Relaxed crystal structures

NbO2 (I41/a), relaxed in r2SCAN+rVV10:
{"group": "I4_1/a", "origin": 2, "cell": {"a": 13.693, "c": 5.983}, "sites": [["Nb", "16f", 0.1138, 0.1242, 0.4736], ["Nb", "16f", 0.1252, 0.3843, 0.2209], ["O", "16f", 0.0126, 0.3741, 0.989], ["O", "16f", 0.0263, 0.3758, 0.5037], ["O", "16f", 0.1251, 0.0126, 0.2571], ["O", "16f", 0.125, 0.024, 0.7485]]}
